Relaxed point defects in Si2Ge (Pbam)

Each is one defect in a periodic cell, named by the atoms that it adds and removes. Nearby atoms may have rearranged, and its site needn't be the most stable one. Unless it was free, the lattice is the bulk crystal's, which may come from another functional.

One Ge vacancy (Ge23Si48, charge +2), loosely relaxed in r2SCAN+rVV10:
71
Lattice="0 11.1209 0 0 0 11.6709 11.8539 0 0" pbc="T T T"
Si 7.019 5.606 0.004
Ge 6.457 10.036 0.001
Si 9.552 0.122 1.924
Si 4.171 1.419 1.893
Si 2.739 3.25 1.934
Si 9.965 4.181 1.876
Si 1.84 6.921 1.948
Si 9.146 7.871 1.937
Si 2.369 10.967 1.904
Si 8.65 2.256 2.015
Si 3.62 5.393 1.963
Si 8.222 5.735 1.993
Si 3.204 8.809 1.963
Si 7.759 9.723 1.954
Si 1.135 0.414 3.862
Ge 5.389 1.105 3.899
Ge 7.224 2.713 3.91
Ge 1.37 2.84 3.868
Ge 11.318 4.375 3.865
Si 6.995 5.139 3.914
Si 4.819 5.988 3.899
Ge 0.484 6.654 3.877
Ge 10.491 8.252 3.891
Ge 4.56 8.413 3.899
Ge 6.429 9.997 3.905
Si 10.794 10.69 3.874
Si 9.589 0.166 5.836
Si 4.038 1.347 5.838
Si 8.677 2.291 5.836
Si 2.696 3.239 5.831
Si 9.995 4.194 5.839
Si 3.617 5.362 5.83
Si 8.227 5.736 5.843
Si 1.819 6.87 5.839
Si 9.127 7.876 5.831
Si 3.17 8.781 5.826
Si 7.786 9.764 5.836
Si 2.275 10.915 5.832
Ge 4.565 8.409 7.745
Si 1.122 0.421 7.804
Ge 5.398 1.109 7.762
Ge 7.251 2.699 7.793
Ge 1.367 2.848 7.791
Ge 11.31 4.378 7.814
Si 6.998 5.127 7.765
Si 4.823 5.98 7.761
Ge 0.481 6.652 7.802
Ge 10.5 8.269 7.767
Ge 6.431 9.999 7.774
Si 10.779 10.709 7.79
Si 9.534 0.142 9.747
Si 8.577 2.247 9.747
Si 2.742 3.25 9.726
Si 3.623 5.391 9.697
Si 8.227 5.731 9.684
Si 1.846 6.923 9.722
Si 9.149 7.867 9.718
Si 3.211 8.812 9.686
Si 7.764 9.718 9.721
Si 2.36 10.964 9.747
Si 4.168 1.41 9.769
Si 9.945 4.144 9.794
Si 1.115 0.418 11.665
Ge 5.689 1.255 11.657
Ge 1.384 2.849 11.664
Ge 11.375 4.425 11.661
Si 4.77 6.007 11.667
Ge 0.511 6.686 11.669
Ge 10.496 8.248 11.664
Ge 4.53 8.497 11.659
Si 10.786 10.675 11.66

One Ge vacancy (Ge23Si48, charge -2), relaxed in r2SCAN+rVV10:
71
Lattice="0 11.1209 0 0 0 11.6709 11.8539 0 0" pbc="T T T"
Ge 11.322 4.436 0.019
Ge 0.497 6.687 0.016
Ge 10.478 8.268 0.035
Si 10.733 10.707 0.03
Si 7.003 5.105 0.061
Ge 6.243 10.315 0.137
Ge 6.938 2.611 0.219
Si 4.526 1.335 1.033
Si 2.953 3.132 1.737
Si 2.532 11.014 1.741
Si 3.638 5.36 1.912
Si 3.227 8.801 1.885
Si 7.747 9.754 1.946
Si 9.535 0.177 1.981
Si 8.606 2.313 1.974
Si 9.986 4.185 1.965
Si 8.222 5.743 1.982
Si 1.86 6.913 1.958
Si 9.121 7.882 1.983
Ge 5.345 1.149 3.622
Si 1.257 0.404 3.746
Ge 1.549 2.829 3.738
Ge 11.43 4.366 3.858
Si 7.019 5.12 3.921
Si 4.828 5.975 3.878
Ge 0.508 6.664 3.905
Ge 10.505 8.274 3.913
Ge 4.567 8.417 3.864
Ge 6.422 10.041 3.908
Si 10.86 10.719 3.859
Ge 7.27 2.672 3.954
Si 9.613 0.181 5.836
Si 4.12 1.345 5.81
Si 2.75 3.225 5.791
Si 10.031 4.163 5.827
Si 3.633 5.374 5.837
Si 8.251 5.731 5.848
Si 3.205 8.79 5.82
Si 2.321 10.939 5.78
Si 8.645 2.294 5.893
Si 1.834 6.901 5.871
Si 9.129 7.891 5.861
Si 7.785 9.796 5.853
Si 1.1 0.407 7.74
Ge 1.368 2.842 7.731
Ge 11.309 4.38 7.823
Si 7.037 5.132 7.805
Si 4.842 5.981 7.782
Ge 0.463 6.666 7.833
Ge 10.437 8.275 7.85
Ge 4.57 8.425 7.774
Ge 6.444 10.03 7.84
Si 10.743 10.721 7.825
Ge 5.371 1.137 7.936
Ge 7.275 2.687 7.859
Si 2.704 3.217 9.694
Si 3.63 5.359 9.729
Si 1.863 6.92 9.744
Si 3.211 8.823 9.731
Si 2.296 10.968 9.7
Si 9.496 0.2 9.78
Si 9.919 4.148 9.791
Si 8.193 5.74 9.783
Si 9.054 7.904 9.802
Si 8.469 2.29 9.909
Si 7.687 9.814 9.864
Si 4.066 1.367 10.091
Si 1.065 0.412 11.632
Ge 1.335 2.865 11.637
Ge 4.635 8.429 11.646
Si 4.847 6.005 11.662

One Ge vacancy (Ge23Si48, charge -4), loosely relaxed in r2SCAN+rVV10:
71
Lattice="0 11.1209 0 0 0 11.6709 11.8539 0 0" pbc="T T T"
Si 1.103 0.401 0.002
Ge 6.923 2.518 0.009
Si 7.012 5.051 0
Ge 0.503 6.678 0.005
Ge 10.485 8.27 0.002
Ge 6.232 10.439 0.002
Si 10.756 10.715 0.001
Si 4.312 1.324 1.425
Si 9.52 0.184 1.941
Si 8.568 2.313 1.857
Si 2.829 3.127 1.908
Si 9.972 4.17 1.926
Si 3.628 5.335 1.925
Si 8.216 5.736 1.923
Si 1.875 6.916 1.947
Si 9.095 7.895 1.936
Si 3.215 8.825 1.9
Si 7.718 9.778 1.852
Si 2.415 11.023 1.91
Ge 5.313 1.146 3.705
Si 1.139 0.407 3.862
Ge 7.27 2.662 3.87
Ge 1.417 2.844 3.855
Ge 11.353 4.406 3.865
Si 7.026 5.118 3.881
Si 4.832 5.975 3.875
Ge 0.5 6.678 3.888
Ge 10.476 8.276 3.878
Ge 4.573 8.425 3.864
Ge 6.439 10.044 3.86
Si 10.775 10.721 3.871
Si 9.574 0.179 5.837
Si 4.14 1.346 5.821
Si 8.618 2.304 5.848
Si 2.739 3.214 5.831
Si 10.003 4.181 5.826
Si 3.638 5.364 5.835
Si 8.226 5.735 5.835
Si 1.858 6.915 5.842
Si 9.123 7.89 5.84
Si 3.218 8.807 5.825
Si 7.76 9.784 5.844
Si 2.32 10.957 5.835
Si 1.145 0.409 7.815
Ge 7.267 2.662 7.82
Ge 1.423 2.842 7.814
Ge 11.359 4.4 7.788
Si 7.027 5.119 7.79
Si 4.833 5.974 7.794
Ge 0.501 6.675 7.796
Ge 10.479 8.277 7.799
Ge 4.573 8.425 7.79
Ge 6.439 10.043 7.821
Si 10.782 10.727 7.802
Ge 5.305 1.146 7.94
Si 9.524 0.187 9.733
Si 9.973 4.172 9.728
Si 3.632 5.333 9.746
Si 8.216 5.74 9.746
Si 1.876 6.913 9.737
Si 9.094 7.898 9.739
Si 8.568 2.315 9.835
Si 2.833 3.125 9.761
Si 3.212 8.824 9.75
Si 7.72 9.785 9.829
Si 2.418 11.023 9.765
Si 4.326 1.321 10.232
Ge 1.378 2.85 11.67
Ge 11.345 4.42 11.664
Si 4.857 6.003 11.669
Ge 4.654 8.462 11.66

One Ge vacancy (Ge23Si48, charge +1, atomic moments summing to 0.4 μB), loosely relaxed in r2SCAN+rVV10:
71
Lattice="0 11.1209 0 0 0 11.6709 11.8539 0 0" pbc="T T T"
Si 7.014 5.327 0.029
Si 4.82 6.02 0.001
Ge 0.508 6.693 0.001
Si 9.533 0.149 1.912
Si 4.182 1.422 1.864
Si 2.751 3.26 1.927
Si 9.967 4.205 1.901
Si 3.631 5.403 1.944
Si 1.846 6.927 1.949
Si 3.199 8.825 1.944
Si 7.761 9.723 1.945
Si 2.362 10.981 1.897
Si 8.615 2.293 1.96
Si 8.217 5.752 1.977
Si 9.146 7.87 1.951
Si 1.129 0.438 3.853
Ge 5.391 1.111 3.881
Ge 7.219 2.729 3.901
Ge 1.388 2.858 3.87
Ge 11.331 4.39 3.87
Si 7.01 5.159 3.914
Si 4.823 5.992 3.893
Ge 0.493 6.673 3.883
Ge 10.499 8.275 3.89
Ge 4.55 8.419 3.89
Ge 6.427 9.998 3.895
Si 10.788 10.715 3.866
Si 9.581 0.174 5.833
Si 4.038 1.344 5.823
Si 8.67 2.301 5.835
Si 2.712 3.245 5.832
Si 10.003 4.197 5.845
Si 3.635 5.366 5.836
Si 1.828 6.868 5.848
Si 9.14 7.883 5.833
Si 3.172 8.783 5.829
Si 7.783 9.764 5.83
Si 2.266 10.918 5.823
Si 8.231 5.742 5.856
Si 1.113 0.431 7.793
Ge 5.396 1.105 7.751
Ge 7.241 2.707 7.801
Ge 1.377 2.853 7.789
Ge 11.309 4.369 7.828
Si 7.011 5.139 7.791
Si 4.828 5.981 7.777
Ge 0.484 6.65 7.808
Ge 10.503 8.272 7.779
Ge 4.559 8.411 7.756
Ge 6.432 9.993 7.773
Si 10.771 10.716 7.787
Si 9.518 0.145 9.746
Si 2.751 3.251 9.725
Si 3.638 5.391 9.726
Si 8.214 5.722 9.736
Si 1.854 6.918 9.729
Si 9.151 7.843 9.714
Si 3.203 8.821 9.698
Si 7.769 9.694 9.718
Si 2.344 10.966 9.735
Si 4.166 1.399 9.764
Si 8.53 2.241 9.798
Si 9.927 4.137 9.796
Ge 5.729 1.219 11.63
Si 1.105 0.431 11.657
Ge 1.382 2.862 11.662
Ge 11.363 4.431 11.664
Ge 10.486 8.251 11.667
Ge 4.524 8.465 11.657
Ge 6.448 9.989 11.661
Si 10.777 10.679 11.656

One Ge vacancy (Ge23Si48, charge -1, atomic moments summing to 0.5 μB), loosely relaxed in r2SCAN+rVV10:
71
Lattice="0 11.1209 0 0 0 11.6709 11.8539 0 0" pbc="T T T"
Ge 11.321 4.44 0.014
Si 6.993 5.102 0.042
Ge 0.497 6.691 0.01
Ge 10.478 8.265 0.036
Si 10.739 10.698 0.034
Ge 7.034 2.601 0.163
Ge 6.27 10.311 0.177
Si 4.504 1.292 1.049
Si 2.929 3.129 1.724
Si 2.481 10.998 1.778
Si 3.647 5.353 1.908
Si 3.226 8.804 1.907
Si 9.553 0.169 1.99
Si 8.615 2.295 1.983
Si 9.977 4.19 1.952
Si 8.207 5.734 1.974
Si 1.857 6.901 1.952
Si 9.117 7.872 1.976
Si 7.762 9.755 1.979
Ge 5.362 1.116 3.63
Ge 1.541 2.826 3.742
Si 1.24 0.407 3.779
Ge 11.42 4.36 3.848
Ge 7.269 2.675 3.943
Si 7.014 5.119 3.918
Si 4.823 5.969 3.879
Ge 0.502 6.663 3.895
Ge 10.494 8.266 3.915
Ge 4.571 8.408 3.877
Ge 6.431 10.022 3.931
Si 10.853 10.706 3.875
Si 9.611 0.179 5.843
Si 4.118 1.348 5.808
Si 2.75 3.229 5.787
Si 10.031 4.164 5.818
Si 3.625 5.378 5.836
Si 8.249 5.729 5.841
Si 3.201 8.789 5.824
Si 2.325 10.938 5.797
Si 8.644 2.292 5.883
Si 1.823 6.902 5.865
Si 9.124 7.886 5.866
Si 7.786 9.794 5.875
Ge 1.37 2.847 7.727
Si 1.107 0.414 7.752
Ge 7.279 2.694 7.841
Ge 11.313 4.388 7.811
Si 7.032 5.135 7.794
Si 4.84 5.984 7.776
Ge 0.457 6.674 7.828
Ge 4.569 8.424 7.775
Si 10.753 10.713 7.822
Ge 5.38 1.143 7.939
Ge 10.428 8.274 7.853
Ge 6.435 10.035 7.851
Si 2.7 3.237 9.69
Si 3.628 5.376 9.722
Si 1.857 6.926 9.739
Si 3.207 8.833 9.727
Si 2.303 10.976 9.712
Si 9.522 0.197 9.776
Si 9.933 4.172 9.776
Si 8.188 5.743 9.767
Si 9.044 7.911 9.814
Si 8.516 2.291 9.859
Si 7.688 9.84 9.868
Si 4.066 1.397 10.093
Si 1.066 0.419 11.637
Ge 1.324 2.865 11.618
Si 4.846 6.02 11.656
Ge 4.607 8.454 11.654

One Ge vacancy (Ge23Si48, charge -3, atomic moments summing to 0.5 μB), loosely relaxed in r2SCAN+rVV10:
71
Lattice="0 11.1209 0 0 0 11.6709 11.8539 0 0" pbc="T T T"
Ge 11.325 4.437 0.002
Si 7.031 5.075 0.023
Ge 0.505 6.685 0.006
Ge 10.481 8.266 0.011
Ge 6.261 10.37 0.036
Si 10.733 10.709 0.008
Ge 6.95 2.565 0.094
Si 4.294 1.348 1.347
Si 8.604 2.323 1.888
Si 2.822 3.161 1.861
Si 9.984 4.188 1.949
Si 3.633 5.352 1.913
Si 8.224 5.748 1.949
Si 1.872 6.921 1.949
Si 3.229 8.813 1.875
Si 7.738 9.758 1.872
Si 2.414 10.997 1.85
Si 9.523 0.182 1.955
Si 9.12 7.891 1.964
Ge 5.352 1.146 3.674
Si 1.171 0.403 3.831
Ge 1.447 2.835 3.833
Ge 7.289 2.669 3.885
Ge 11.38 4.403 3.874
Si 7.025 5.12 3.894
Si 4.832 5.977 3.87
Ge 0.515 6.675 3.901
Ge 10.499 8.275 3.899
Ge 4.573 8.427 3.852
Ge 6.444 10.035 3.859
Si 10.798 10.721 3.87
Si 9.577 0.181 5.836
Si 4.141 1.343 5.819
Si 2.752 3.216 5.82
Si 10.008 4.181 5.831
Si 3.646 5.365 5.833
Si 8.229 5.737 5.842
Si 1.866 6.911 5.85
Si 9.127 7.891 5.848
Si 3.229 8.8 5.82
Si 7.763 9.785 5.843
Si 2.331 10.946 5.815
Si 8.622 2.305 5.866
Si 1.121 0.407 7.775
Ge 7.281 2.67 7.849
Ge 1.396 2.841 7.777
Ge 11.343 4.405 7.797
Si 7.028 5.122 7.798
Si 4.835 5.974 7.791
Ge 0.503 6.674 7.799
Ge 10.482 8.274 7.806
Ge 4.574 8.424 7.79
Ge 6.45 10.026 7.835
Si 10.762 10.724 7.805
Ge 5.353 1.133 7.95
Si 9.507 0.191 9.744
Si 2.763 3.171 9.737
Si 9.956 4.169 9.743
Si 3.634 5.342 9.745
Si 1.876 6.914 9.737
Si 9.099 7.893 9.743
Si 2.339 10.98 9.737
Si 8.211 5.745 9.755
Si 3.218 8.818 9.752
Si 7.723 9.773 9.841
Si 8.546 2.313 9.876
Si 4.164 1.33 10.172
Ge 4.671 8.437 11.649
Si 1.067 0.404 11.653
Ge 1.34 2.86 11.657
Si 4.868 5.993 11.666

One Si vacancy (Ge24Si47, charge +2), loosely relaxed in r2SCAN+rVV10:
71
Lattice="0 11.1209 0 0 0 11.6709 11.8539 0 0" pbc="T T T"
Ge 7.252 2.731 0.032
Si 7.025 5.164 0.004
Ge 6.412 10.001 0.028
Si 10.771 10.688 0.01
Ge 5.384 1.128 0.082
Si 9.572 0.181 1.948
Si 8.674 2.314 1.916
Si 2.602 3.262 1.94
Si 10.01 4.214 1.933
Si 3.677 5.344 1.944
Si 8.233 5.755 1.941
Si 1.849 6.905 1.939
Si 9.155 7.874 1.937
Si 3.245 8.834 1.938
Si 7.804 9.751 1.934
Si 2.306 10.974 1.939
Ge 7.292 2.752 3.825
Si 1.121 0.421 3.902
Ge 5.476 1.094 3.932
Ge 1.364 2.831 3.937
Ge 11.359 4.44 3.867
Si 7.031 5.172 3.884
Si 4.836 5.969 3.902
Ge 0.517 6.689 3.893
Ge 10.503 8.262 3.881
Ge 4.555 8.392 3.894
Ge 6.434 9.947 3.859
Si 10.788 10.688 3.87
Si 9.582 0.191 5.825
Si 4.026 1.358 5.842
Si 8.625 2.3 5.805
Si 9.991 4.2 5.815
Si 3.636 5.382 5.848
Si 8.228 5.752 5.831
Si 1.843 6.901 5.847
Si 9.131 7.884 5.814
Si 3.204 8.789 5.843
Si 7.792 9.785 5.827
Si 2.28 10.911 5.847
Si 2.716 3.261 5.862
Si 1.078 0.419 7.783
Ge 5.463 1.115 7.788
Ge 7.291 2.724 7.769
Ge 1.343 2.847 7.786
Ge 11.315 4.406 7.776
Si 7.033 5.15 7.778
Si 4.846 5.981 7.781
Ge 0.472 6.677 7.78
Ge 10.462 8.276 7.778
Ge 4.577 8.412 7.772
Ge 6.444 9.995 7.781
Si 10.748 10.708 7.783
Si 9.562 0.19 9.745
Si 8.608 2.299 9.724
Si 2.721 3.257 9.705
Si 9.976 4.2 9.74
Si 3.633 5.383 9.717
Si 8.22 5.753 9.729
Si 1.85 6.912 9.706
Si 9.12 7.888 9.733
Si 3.212 8.802 9.713
Si 7.775 9.787 9.73
Si 2.296 10.928 9.707
Si 4.056 1.367 9.759
Ge 1.351 2.832 11.625
Si 1.111 0.417 11.655
Ge 11.35 4.454 11.664
Si 4.837 5.977 11.658
Ge 0.518 6.698 11.656
Ge 10.5 8.265 11.664
Ge 4.57 8.4 11.656

One Si vacancy (Ge24Si47, charge -2), relaxed in r2SCAN+rVV10:
71
Lattice="0 11.1209 0 0 0 11.6709 11.8539 0 0" pbc="T T T"
Ge 7.241 2.721 0.012
Ge 11.46 4.359 0.027
Si 4.844 5.949 0.034
Ge 0.535 6.651 0.031
Ge 10.504 8.259 0.018
Ge 4.569 8.408 0.007
Ge 1.551 2.767 0.101
Ge 6.308 10.156 0.061
Ge 5.163 1.38 0.191
Si 9.547 0.197 1.944
Si 3.341 2.328 1.925
Si 10.035 4.194 1.939
Si 3.728 5.028 1.945
Si 8.257 5.748 1.944
Si 1.971 6.755 1.948
Si 9.103 7.907 1.947
Si 3.191 8.813 1.929
Si 2.312 11.043 1.942
Si 8.63 2.337 1.954
Si 7.738 9.808 1.951
Ge 5.171 1.364 3.679
Ge 1.55 2.762 3.77
Ge 11.461 4.356 3.847
Ge 6.312 10.15 3.841
Si 1.08 0.37 3.901
Ge 7.238 2.716 3.893
Si 7.048 5.154 3.89
Si 4.843 5.949 3.852
Ge 0.535 6.648 3.865
Ge 10.502 8.255 3.876
Ge 4.566 8.407 3.855
Si 10.75 10.698 3.893
Si 9.54 0.185 5.828
Si 4.089 1.37 5.819
Si 8.639 2.323 5.82
Si 2.705 3.229 5.836
Si 10.039 4.18 5.787
Si 3.647 5.361 5.83
Si 8.264 5.738 5.82
Si 1.857 6.907 5.838
Si 9.105 7.906 5.809
Si 3.216 8.793 5.818
Si 7.728 9.807 5.792
Si 2.31 10.933 5.834
Si 1.097 0.414 7.781
Ge 5.43 1.117 7.766
Ge 7.31 2.697 7.787
Ge 1.35 2.857 7.774
Ge 11.334 4.422 7.769
Si 7.06 5.135 7.779
Si 4.856 5.966 7.778
Ge 0.488 6.685 7.786
Ge 10.45 8.287 7.785
Ge 4.577 8.4 7.766
Ge 6.441 9.992 7.785
Si 10.748 10.72 7.78
Si 9.54 0.186 9.731
Si 4.089 1.371 9.715
Si 2.708 3.23 9.707
Si 3.65 5.359 9.731
Si 8.264 5.74 9.736
Si 1.86 6.906 9.733
Si 3.218 8.792 9.712
Si 2.313 10.934 9.723
Si 8.64 2.325 9.757
Si 10.043 4.184 9.753
Si 9.103 7.909 9.758
Si 7.726 9.813 9.784
Si 1.082 0.375 11.655
Si 7.05 5.155 11.669
Si 10.752 10.7 11.666

One Si vacancy (Ge24Si47, charge -4), loosely relaxed in r2SCAN+rVV10:
71
Lattice="0 11.1209 0 0 0 11.6709 11.8539 0 0" pbc="T T T"
Ge 7.163 2.648 0.026
Ge 11.395 4.395 0.005
Si 7.016 5.114 0.012
Si 4.82 5.971 0.034
Ge 0.511 6.675 0.018
Ge 10.498 8.281 0.007
Ge 4.579 8.419 0.022
Ge 6.352 10.146 0.029
Si 10.797 10.728 0.014
Si 1.157 0.406 0.059
Ge 1.471 2.849 0.091
Ge 5.039 1.24 0.472
Si 2.588 0.044 1.941
Si 9.538 0.185 1.946
Si 3.104 2.893 1.941
Si 10.002 4.192 1.938
Si 3.585 5.244 1.945
Si 8.232 5.745 1.946
Si 1.903 6.909 1.946
Si 9.12 7.896 1.947
Si 3.168 8.882 1.932
Si 8.607 2.327 1.956
Si 7.74 9.772 1.953
Ge 5.047 1.249 3.394
Si 1.155 0.402 3.831
Ge 1.47 2.845 3.793
Ge 4.579 8.422 3.844
Ge 7.16 2.647 3.88
Ge 11.396 4.397 3.868
Si 7.013 5.116 3.879
Si 4.819 5.972 3.853
Ge 0.515 6.676 3.877
Ge 10.501 8.278 3.885
Ge 6.35 10.155 3.876
Si 10.796 10.726 3.877
Si 4.136 1.353 5.71
Si 9.553 0.179 5.821
Si 8.609 2.308 5.804
Si 2.725 3.209 5.819
Si 9.996 4.18 5.799
Si 3.639 5.356 5.823
Si 8.225 5.736 5.818
Si 1.867 6.917 5.835
Si 9.118 7.888 5.824
Si 3.221 8.813 5.805
Si 7.751 9.777 5.799
Si 2.318 10.964 5.815
Si 1.115 0.406 7.781
Ge 5.372 1.131 7.763
Ge 7.292 2.678 7.789
Ge 1.376 2.848 7.777
Ge 11.332 4.413 7.768
Si 7.031 5.13 7.78
Si 4.836 5.977 7.777
Ge 0.507 6.676 7.786
Ge 10.476 8.269 7.782
Ge 4.571 8.422 7.771
Ge 6.451 10.017 7.788
Si 10.762 10.717 7.778
Si 9.558 0.178 9.74
Si 2.727 3.209 9.733
Si 9.998 4.182 9.739
Si 3.642 5.355 9.734
Si 8.225 5.737 9.74
Si 1.868 6.913 9.736
Si 9.116 7.89 9.74
Si 3.219 8.811 9.73
Si 2.319 10.964 9.744
Si 4.137 1.352 9.822
Si 8.613 2.308 9.776
Si 7.751 9.781 9.779

One Si vacancy (Ge24Si47, charge +1, atomic moments summing to 0.5 μB), loosely relaxed in r2SCAN+rVV10:
71
Lattice="0 11.1209 0 0 0 11.6709 11.8539 0 0" pbc="T T T"
Ge 11.343 4.458 -0.001
Si 7.024 5.159 0.015
Ge 10.497 8.261 0.001
Ge 6.419 10.002 0.041
Si 10.761 10.686 0.012
Ge 5.379 1.13 0.134
Ge 7.261 2.724 0.054
Si 2.63 3.178 1.917
Si 10.008 4.215 1.945
Si 3.657 5.31 1.943
Si 1.867 6.916 1.943
Si 9.151 7.871 1.948
Si 3.246 8.868 1.933
Si 2.317 11.037 1.913
Si 9.564 0.18 1.952
Si 8.67 2.319 1.951
Si 8.228 5.75 1.955
Si 7.798 9.745 1.957
Ge 5.391 1.121 3.725
Si 1.117 0.426 3.892
Ge 7.279 2.72 3.872
Ge 1.361 2.838 3.92
Ge 11.36 4.444 3.88
Si 7.029 5.148 3.895
Si 4.835 5.968 3.889
Ge 0.521 6.692 3.891
Ge 10.503 8.26 3.89
Ge 4.571 8.402 3.882
Ge 6.427 9.995 3.881
Si 10.786 10.688 3.872
Si 9.586 0.189 5.833
Si 4.067 1.356 5.783
Si 8.641 2.304 5.825
Si 2.726 3.246 5.846
Si 9.997 4.199 5.828
Si 3.634 5.377 5.838
Si 8.229 5.748 5.838
Si 1.847 6.905 5.848
Si 9.131 7.884 5.826
Si 3.208 8.792 5.829
Si 7.793 9.785 5.826
Si 2.304 10.925 5.826
Si 1.094 0.416 7.768
Ge 5.44 1.12 7.774
Ge 7.286 2.713 7.782
Ge 1.353 2.846 7.776
Ge 11.325 4.411 7.786
Si 7.028 5.143 7.783
Si 4.842 5.979 7.777
Ge 0.481 6.678 7.787
Ge 10.466 8.271 7.788
Ge 4.578 8.413 7.766
Ge 6.443 10.004 7.781
Si 10.761 10.703 7.785
Si 9.564 0.189 9.744
Si 8.609 2.299 9.736
Si 2.718 3.251 9.707
Si 9.973 4.2 9.746
Si 3.635 5.38 9.72
Si 8.213 5.751 9.734
Si 1.854 6.914 9.715
Si 9.116 7.886 9.741
Si 3.215 8.803 9.71
Si 7.775 9.791 9.731
Si 2.299 10.931 9.702
Si 4.063 1.366 9.782
Si 1.089 0.422 11.636
Ge 1.329 2.839 11.615
Si 4.833 5.972 11.668
Ge 0.522 6.698 11.668
Ge 4.571 8.401 11.657

One Si vacancy (Ge24Si47, charge -1, atomic moments summing to 0.5 μB), relaxed in r2SCAN+rVV10:
71
Lattice="0 11.1209 0 0 0 11.6709 11.8539 0 0" pbc="T T T"
Ge 7.252 2.727 0.028
Ge 11.455 4.372 0.028
Si 7.046 5.16 0.005
Si 4.841 5.943 0.035
Ge 0.538 6.657 0.032
Ge 10.505 8.258 0.02
Ge 4.564 8.399 0.008
Si 10.743 10.696 0
Ge 1.52 2.755 0.082
Ge 6.324 10.122 0.056
Ge 5.216 1.336 0.154
Si 9.548 0.194 1.947
Si 3.348 2.346 1.926
Si 10.032 4.2 1.936
Si 8.255 5.753 1.947
Si 9.108 7.905 1.948
Si 3.191 8.812 1.927
Si 2.293 11.034 1.925
Si 8.643 2.335 1.958
Si 3.741 5.04 1.965
Si 1.967 6.752 1.952
Si 7.743 9.803 1.952
Ge 5.209 1.379 3.679
Ge 1.502 2.747 3.8
Ge 11.451 4.371 3.842
Ge 6.313 10.148 3.834
Si 1.076 0.349 3.89
Ge 7.257 2.734 3.896
Si 7.055 5.165 3.897
Si 4.853 5.963 3.866
Ge 0.536 6.656 3.869
Ge 10.501 8.252 3.878
Ge 4.56 8.416 3.855
Si 10.745 10.689 3.893
Si 9.543 0.183 5.831
Si 4.081 1.376 5.816
Si 8.644 2.319 5.824
Si 2.722 3.243 5.831
Si 10.041 4.178 5.797
Si 3.651 5.376 5.836
Si 8.269 5.744 5.825
Si 1.851 6.908 5.842
Si 9.104 7.91 5.809
Si 3.212 8.793 5.819
Si 7.727 9.813 5.785
Si 2.308 10.933 5.83
Si 1.09 0.408 7.772
Ge 5.445 1.12 7.765
Ge 7.31 2.708 7.787
Ge 1.339 2.85 7.769
Ge 11.33 4.421 7.774
Si 7.065 5.143 7.782
Si 4.862 5.973 7.783
Ge 0.481 6.685 7.788
Ge 10.446 8.285 7.785
Ge 4.575 8.405 7.765
Ge 6.44 9.992 7.779
Si 10.744 10.714 7.78
Si 9.54 0.183 9.733
Si 4.07 1.371 9.713
Si 2.715 3.239 9.703
Si 3.649 5.366 9.731
Si 8.263 5.742 9.742
Si 1.855 6.906 9.73
Si 3.218 8.789 9.711
Si 2.302 10.924 9.713
Si 8.633 2.314 9.752
Si 10.035 4.178 9.766
Si 9.107 7.905 9.76
Si 7.731 9.808 9.771
Si 1.071 0.368 11.641

One Si vacancy (Ge24Si47, charge -3, atomic moments summing to 0.5 μB), loosely relaxed in r2SCAN+rVV10:
71
Lattice="0 11.1209 0 0 0 11.6709 11.8539 0 0" pbc="T T T"
Si 1.099 0.401 0.004
Ge 7.224 2.694 0.016
Ge 11.44 4.367 0.017
Si 7.031 5.139 0.004
Si 4.822 5.948 0.049
Ge 0.533 6.656 0.032
Ge 10.507 8.262 0.012
Ge 4.575 8.407 0.013
Ge 6.335 10.139 0.043
Ge 1.538 2.812 0.122
Ge 5.155 1.316 0.257
Si 9.548 0.189 1.944
Si 3.332 2.409 1.93
Si 10.028 4.194 1.939
Si 3.651 5.053 1.943
Si 8.248 5.742 1.945
Si 1.968 6.806 1.946
Si 9.114 7.898 1.947
Si 3.186 8.848 1.929
Si 2.378 11.087 1.943
Si 8.628 2.332 1.957
Si 7.744 9.79 1.952
Ge 5.162 1.304 3.609
Ge 1.537 2.806 3.752
Si 4.82 5.947 3.835
Ge 4.572 8.407 3.849
Si 1.097 0.395 3.885
Ge 7.219 2.69 3.892
Ge 11.441 4.367 3.858
Si 7.028 5.138 3.885
Ge 0.533 6.655 3.862
Ge 10.506 8.26 3.881
Ge 6.339 10.133 3.861
Si 10.767 10.704 3.891
Si 9.545 0.177 5.83
Si 4.107 1.363 5.784
Si 8.633 2.315 5.818
Si 2.709 3.221 5.82
Si 10.024 4.181 5.789
Si 3.648 5.355 5.824
Si 8.248 5.734 5.819
Si 1.864 6.907 5.832
Si 9.118 7.891 5.819
Si 3.219 8.799 5.812
Si 7.743 9.785 5.798
Si 2.314 10.943 5.826
Si 1.11 0.414 7.781
Ge 5.409 1.118 7.767
Ge 7.302 2.689 7.789
Ge 1.366 2.857 7.771
Ge 11.335 4.418 7.767
Si 7.048 5.133 7.78
Si 4.848 5.968 7.776
Ge 0.503 6.678 7.784
Ge 10.471 8.276 7.784
Ge 4.576 8.406 7.767
Ge 6.446 9.997 7.787
Si 10.761 10.715 7.78
Si 9.547 0.18 9.731
Si 4.106 1.365 9.749
Si 2.709 3.223 9.721
Si 10.029 4.186 9.747
Si 3.65 5.354 9.733
Si 8.247 5.736 9.738
Si 1.866 6.904 9.736
Si 9.116 7.895 9.747
Si 3.219 8.797 9.719
Si 2.315 10.944 9.734
Si 8.635 2.319 9.762
Si 7.741 9.792 9.778
Si 10.768 10.706 11.669
